Relaxed structures: I41/amd TaBO4(110) on Ibam SiSe2(110)

4 cells of TaBO4(110) on 3 of SiSe2(110), with [1-11] along [1-13]; the film is strained by +3.5% and +0.0% in the plane and −1.7% along its normal. The learned potential PET-MAD placed the film on the substrate, for up to three pairs of terminations. DFT then relaxed up to 6 Å on each side of the interface, with the rest of the substrate held and the rest of the film rigid, and the same atoms of each slab alone.

The interface (32 B, 128 O, 48 Se, 24 Si and 32 Ta atoms), relaxed in r2SCAN+rVV10:
264
Lattice="-8.7762 -5.68 0 8.7762 -5.68 0 0 0 51.84" pbc="T T F"
Se -0.017 -7.787 6.796
Se -2.943 -2.107 6.796
Se 2.908 -2.107 6.796
Se -2.945 -5.8 8.136
Se 2.906 -5.8 8.136
Se -0.019 -0.119 8.136
Si -4.407 -7.507 8.52
Si -1.481 -7.507 8.519
Si 1.444 -7.507 8.52
Si 4.37 -7.507 8.519
Si -1.481 -1.827 8.52
Si 1.444 -1.827 8.519
Se -2.946 -9.222 8.872
Se 2.905 -9.222 8.872
Se -0.021 -3.542 8.872
Se -5.869 -7.226 10.248
Se -0.018 -7.226 10.248
Se 5.833 -7.226 10.248
Se 0 -11.023 11.917
Se -2.925 -5.343 11.917
Se 2.925 -5.343 11.917
Se -2.925 -8.992 13.182
Se 2.925 -8.992 13.182
Se 0 -3.312 13.182
Si -7.313 -5.006 13.638
Si -4.388 -5.006 13.638
Si -1.463 -5.006 13.638
Si 1.463 -5.006 13.638
Si 4.388 -5.006 13.638
Si 7.313 -5.006 13.638
Se -5.851 -6.699 14.094
Se 0 -6.699 14.094
Se 5.851 -6.699 14.094
Se 0 -10.349 15.359
Se -2.925 -4.669 15.359
Se 2.925 -4.669 15.359
Se -2.925 -8.52 17.015
Se 2.925 -8.52 17.015
Se 0 -2.84 17.015
Se -5.851 -6.489 18.281
Se 0 -6.489 18.281
Se 5.851 -6.489 18.281
Si -4.388 -8.183 18.737
Si -1.463 -8.183 18.737
Si 1.463 -8.183 18.737
Si 4.388 -8.183 18.737
Si -1.463 -2.503 18.737
Si 1.463 -2.503 18.737
Se 0 -9.877 19.193
Se -2.925 -4.196 19.193
Se 2.925 -4.196 19.193
Se -2.925 -7.846 20.458
Se 2.925 -7.846 20.458
Se 0 -2.166 20.458
Se 0.042 -6.017 22.017
Se -5.89 -5.92 22.226
Se 6.053 -5.932 22.175
Se 2.968 -3.956 23.315
Se -2.828 -3.97 23.407
Si 1.522 -5.68 23.724
Se 0.063 -9.572 23.771
Si -4.298 -5.656 23.842
Si -1.384 -5.704 23.774
Si 4.439 -5.638 23.764
Si 7.37 -5.627 24.027
Si -7.235 -5.611 24.054
Se -2.864 -7.385 24.225
Se 3 -7.364 24.154
Se 0.075 -1.625 24.512
Se 0.094 -5.407 25.476
Se 5.746 -5.357 25.602
Se -5.632 -5.268 25.646
O 2.337 -8.034 27.855
O 2.352 -2.363 27.852
O -1.613 -5.593 28.124
O -2.651 -8.019 28.19
O 7.266 -5.609 28.172
O -7.185 -4.783 28.223
O 1.653 -4.804 28.189
O -2.627 -2.334 28.182
B 1.822 -9.139 28.565
B 1.844 -3.474 28.55
B -2.086 -6.813 28.882
B 6.731 -6.809 28.897
Ta -2.08 -9.646 29.124
Ta -6.509 -6.486 29.105
Ta 2.271 -6.494 29.126
Ta -2.092 -3.958 29.122
O -5.3 -5.125 29.615
O 3.463 -5.114 29.648
O -1.092 -7.788 29.689
O -1.104 -2.102 29.712
O 1.469 -8.628 29.822
O 5.927 -5.967 29.846
O 1.451 -2.971 29.801
O -2.841 -5.989 29.875
O -0.674 -10.058 30.444
O -5.099 -7.35 30.375
O 3.687 -7.346 30.374
O 0.91 -6.284 30.431
O -0.681 -4.384 30.432
O -3.456 -3.603 30.435
O 5.329 -3.603 30.441
O 0.919 -0.612 30.434
B 0.088 -11.05 31.243
B -4.328 -8.315 31.184
B 4.449 -8.314 31.184
Ta 0.118 -8.239 31.203
Ta -4.238 -5.539 31.181
Ta 4.541 -5.532 31.187
B 0.08 -5.367 31.239
Ta 0.125 -2.562 31.2
O -5.094 -3.629 31.931
O 3.683 -3.631 31.935
O 0.862 -10.093 32.018
O -3.535 -7.334 32.003
O 5.249 -7.333 31.996
O -0.68 -6.404 31.957
O 0.855 -4.414 32.016
O -0.674 -0.724 31.961
O -1.306 -8.689 32.565
O 1.529 -7.83 32.567
O -5.705 -5.878 32.556
O 3.073 -5.878 32.557
O -2.846 -5.017 32.577
O 5.934 -5.017 32.578
O -1.305 -3.01 32.562
O 1.531 -2.153 32.566
B -2.075 -9.7 33.35
Ta 2.313 -9.701 33.351
B -6.463 -6.86 33.35
Ta -2.075 -6.861 33.351
B 2.314 -6.86 33.35
Ta 6.701 -6.861 33.351
B -2.074 -4.019 33.35
Ta 2.313 -4.021 33.351
O -2.867 -8.716 34.131
O 3.108 -7.842 34.127
O -7.255 -5.876 34.131
O 1.521 -5.876 34.131
O -1.28 -5.002 34.127
O 7.496 -5.002 34.127
O -2.867 -3.036 34.131
O 3.108 -2.162 34.127
O 0.913 -9.263 34.731
O -0.673 -7.296 34.727
O -3.475 -6.423 34.731
O 5.301 -6.423 34.731
O -5.061 -4.456 34.727
O 3.715 -4.456 34.727
O 0.913 -3.583 34.731
O -0.673 -1.616 34.727
Ta 0.119 -11.118 35.508
Ta -4.269 -8.278 35.508
B 0.118 -8.279 35.508
Ta 4.508 -8.278 35.508
B -4.27 -5.439 35.508
Ta 0.12 -5.438 35.508
B 4.506 -5.439 35.508
B 0.118 -2.599 35.508
O -0.665 -9.263 36.287
O 0.9 -7.296 36.291
O -5.053 -6.423 36.287
O 3.723 -6.423 36.287
O -3.488 -4.456 36.291
O 5.288 -4.456 36.291
O -0.665 -3.583 36.287
O 0.9 -1.616 36.291
O 3.095 -8.716 36.88
O -2.859 -7.843 36.885
O -1.293 -5.876 36.88
O 7.483 -5.876 36.88
O -7.247 -5.003 36.885
O 1.529 -5.003 36.885
O 3.095 -3.036 36.88
O -2.859 -2.163 36.885
Ta -2.075 -9.701 37.664
B 2.314 -9.7 37.663
Ta -6.464 -6.861 37.664
B -2.074 -6.86 37.663
Ta 2.313 -6.861 37.664
B 6.702 -6.86 37.663
Ta -2.075 -4.021 37.664
B 2.314 -4.019 37.663
O 1.521 -8.716 38.444
O -1.28 -7.842 38.44
O -2.867 -5.876 38.444
O 5.909 -5.876 38.444
O -5.668 -5.002 38.44
O 3.108 -5.002 38.44
O 1.521 -3.036 38.444
O -1.28 -2.162 38.44
O -0.673 -10.136 39.04
O -5.061 -7.296 39.04
O 3.715 -7.296 39.04
O 0.913 -6.423 39.044
O -0.673 -4.456 39.04
O -3.475 -3.583 39.044
O 5.301 -3.583 39.044
O 0.913 -0.743 39.044
B 0.118 -11.119 39.82
B -4.27 -8.279 39.82
Ta 0.119 -8.278 39.821
B 4.506 -8.279 39.82
Ta -4.269 -5.438 39.821
B 0.118 -5.439 39.82
Ta 4.508 -5.438 39.821
Ta 0.12 -2.598 39.821
O 0.893 -10.127 40.6
O -3.495 -7.287 40.6
O 5.281 -7.287 40.6
O -0.657 -6.431 40.598
O 0.893 -4.447 40.6
O -5.045 -3.591 40.598
O 3.731 -3.591 40.598
O -0.657 -0.751 40.598
O -1.298 -8.716 41.191
O 1.534 -7.843 41.194
O -5.686 -5.876 41.191
O 3.09 -5.876 41.191
O -2.854 -5.003 41.194
O 5.923 -5.003 41.194
O -1.298 -3.036 41.191
O 1.534 -2.163 41.194
B -2.075 -9.698 41.955
Ta 2.313 -9.7 41.983
B -6.463 -6.858 41.955
Ta -2.075 -6.86 41.983
B 2.313 -6.858 41.955
Ta 6.701 -6.86 41.983
B -2.075 -4.018 41.955
Ta 2.313 -4.02 41.983
O -2.881 -8.713 42.744
O 3.121 -7.846 42.743
O -7.269 -5.873 42.744
O 1.507 -5.873 42.744
O -1.267 -5.005 42.743
O 7.509 -5.006 42.743
O -2.881 -3.033 42.744
O 3.121 -2.166 42.743
O 1.02 -9.204 43.403
O -0.779 -7.354 43.398
O -3.368 -6.364 43.403
O 5.408 -6.364 43.403
O -5.167 -4.514 43.398
O 3.609 -4.514 43.398
O 1.02 -3.524 43.403
O -0.779 -1.674 43.398
Ta 0.12 -11.117 44.061
Ta -4.268 -8.277 44.061
Ta 4.508 -8.277 44.061
Ta 0.12 -5.437 44.061
B 0.117 -8.276 44.303
B -4.271 -5.436 44.303
B 4.505 -5.436 44.303
B 0.117 -2.596 44.303
O -0.405 -9.482 45.022
O 0.638 -7.073 45.026
O -4.793 -6.642 45.022
O 3.983 -6.642 45.022
O -3.75 -4.233 45.026
O 5.026 -4.233 45.026
O -0.405 -3.802 45.022
O 0.638 -1.393 45.026

The strained slab of I41/amd TaBO4(110) alone (32 B, 128 O and 32 Ta atoms), relaxed in r2SCAN+rVV10:
192
Lattice="-8.7762 -5.68 0 8.7762 -5.68 0 0 0 30.24" pbc="T T F"
O 2.352 -8.026 6.536
O 2.352 -2.346 6.536
O -1.611 -5.586 6.81
O 7.165 -5.586 6.81
O -2.659 -8.008 6.877
O -7.124 -4.793 6.868
O 1.652 -4.793 6.868
O -2.659 -2.328 6.877
B 1.846 -9.146 7.232
B 1.846 -3.465 7.232
B -2.084 -6.802 7.566
B 6.693 -6.802 7.566
Ta -2.094 -9.635 7.805
Ta -6.501 -6.484 7.799
Ta 2.275 -6.484 7.799
Ta -2.094 -3.955 7.805
O -5.289 -5.123 8.309
O 3.487 -5.123 8.309
O -1.086 -7.787 8.363
O -1.086 -2.107 8.363
O 1.463 -8.651 8.488
O 1.463 -2.971 8.488
O -2.834 -5.988 8.566
O 5.942 -5.988 8.566
O -0.678 -10.065 9.111
O -5.095 -7.35 9.06
O 3.681 -7.35 9.06
O 0.916 -6.286 9.108
O -0.678 -4.385 9.111
O -3.45 -3.602 9.127
O 5.326 -3.602 9.127
O 0.916 -0.606 9.108
B 0.081 -11.052 9.919
B -4.33 -8.318 9.871
B 4.446 -8.318 9.871
Ta 0.123 -8.247 9.876
Ta -4.233 -5.541 9.87
Ta 4.543 -5.541 9.87
B 0.081 -5.372 9.919
Ta 0.123 -2.567 9.876
O -0.678 -6.411 10.633
O -5.095 -3.636 10.615
O 3.681 -3.636 10.615
O -0.678 -0.731 10.633
O 0.854 -10.099 10.697
O -3.537 -7.34 10.69
O 5.239 -7.34 10.69
O 0.854 -4.419 10.697
O -1.306 -8.695 11.24
O 1.53 -7.838 11.245
O -5.704 -5.884 11.238
O 3.072 -5.884 11.238
O -1.306 -3.015 11.24
O 1.53 -2.158 11.245
O -2.844 -5.023 11.261
O 5.932 -5.023 11.261
B -2.074 -9.707 12.031
Ta 2.313 -9.709 12.031
B -6.462 -6.867 12.031
Ta -2.075 -6.869 12.031
B 2.314 -6.867 12.031
Ta 6.701 -6.869 12.031
B -2.074 -4.027 12.031
Ta 2.313 -4.029 12.031
O -2.866 -8.723 12.811
O 3.108 -7.85 12.808
O -7.255 -5.883 12.811
O 1.522 -5.884 12.811
O -1.28 -5.01 12.808
O 7.496 -5.01 12.808
O -2.866 -3.043 12.811
O 3.108 -2.17 12.808
O 0.913 -9.27 13.411
O -0.673 -7.303 13.407
O -3.475 -6.43 13.411
O 5.302 -6.43 13.411
O -5.061 -4.463 13.407
O 3.715 -4.463 13.407
O 0.913 -3.59 13.411
O -0.673 -1.623 13.407
Ta 0.12 -11.126 14.188
Ta -4.268 -8.285 14.188
B 0.119 -8.287 14.188
Ta 4.508 -8.285 14.188
B -4.269 -5.447 14.188
Ta 0.12 -5.445 14.188
B 4.507 -5.447 14.188
B 0.119 -2.607 14.188
O -0.665 -9.271 14.968
O 0.9 -7.304 14.971
O -5.053 -6.431 14.968
O 3.723 -6.431 14.968
O -3.488 -4.464 14.971
O 5.288 -4.464 14.971
O -0.665 -3.591 14.968
O 0.9 -1.624 14.971
O 3.095 -8.724 15.561
O -2.859 -7.851 15.565
O -1.293 -5.884 15.561
O 7.483 -5.884 15.561
O -7.247 -5.011 15.565
O 1.529 -5.011 15.565
O 3.095 -3.044 15.561
O -2.859 -2.171 15.565
Ta -2.075 -9.709 16.344
B 2.314 -9.707 16.344
Ta -6.463 -6.869 16.344
B -2.074 -6.867 16.344
Ta 2.313 -6.869 16.344
B 6.702 -6.867 16.344
Ta -2.075 -4.029 16.344
B 2.314 -4.027 16.344
O 1.522 -8.723 17.124
O -1.28 -7.85 17.121
O -2.866 -5.883 17.124
O 5.91 -5.884 17.124
O -5.668 -5.01 17.121
O 3.108 -5.01 17.121
O 1.522 -3.043 17.124
O -1.28 -2.17 17.121
O -0.673 -10.143 17.72
O -5.061 -7.303 17.72
O 3.715 -7.303 17.72
O 0.913 -6.43 17.724
O -0.673 -4.463 17.72
O -3.475 -3.59 17.724
O 5.302 -3.59 17.724
O 0.913 -0.75 17.724
B 0.119 -11.127 18.501
B -4.269 -8.287 18.501
Ta 0.12 -8.285 18.501
B 4.507 -8.287 18.501
Ta -4.268 -5.445 18.501
B 0.119 -5.447 18.501
Ta 4.508 -5.445 18.501
Ta 0.12 -2.605 18.501
O 0.894 -10.135 19.281
O -3.494 -7.295 19.281
O 5.282 -7.295 19.281
O -0.657 -6.439 19.278
O 0.894 -4.455 19.281
O -5.045 -3.599 19.278
O 3.732 -3.599 19.278
O -0.656 -0.758 19.278
O -1.297 -8.723 19.871
O 1.535 -7.85 19.874
O -5.686 -5.884 19.871
O 3.091 -5.883 19.871
O -2.853 -5.01 19.874
O 5.923 -5.01 19.874
O -1.297 -3.043 19.871
O 1.535 -2.17 19.874
B -2.075 -9.706 20.636
B -6.463 -6.866 20.636
B 2.313 -6.866 20.636
B -2.075 -4.026 20.636
Ta 2.313 -9.707 20.663
Ta -2.075 -6.867 20.663
Ta 6.701 -6.867 20.663
Ta 2.313 -4.027 20.663
O -2.881 -8.72 21.424
O 3.121 -7.853 21.424
O -7.269 -5.88 21.424
O 1.507 -5.88 21.424
O -1.267 -5.013 21.424
O 7.509 -5.013 21.424
O -2.881 -3.04 21.424
O 3.121 -2.173 21.424
O 1.02 -9.212 22.083
O -0.778 -7.362 22.078
O -3.367 -6.372 22.083
O 5.409 -6.372 22.083
O -5.167 -4.521 22.078
O 3.61 -4.521 22.078
O 1.02 -3.532 22.083
O -0.778 -1.681 22.078
Ta 0.12 -11.125 22.741
Ta -4.268 -8.285 22.741
Ta 4.508 -8.285 22.741
Ta 0.12 -5.445 22.741
B 0.117 -8.284 22.983
B -4.271 -5.444 22.983
B 4.505 -5.444 22.983
B 0.117 -2.604 22.983
O -0.404 -9.49 23.703
O 0.638 -7.08 23.707
O -4.792 -6.65 23.703
O 3.984 -6.65 23.703
O -3.75 -4.24 23.707
O 5.026 -4.24 23.707
O -0.404 -3.81 23.703
O 0.638 -1.4 23.707
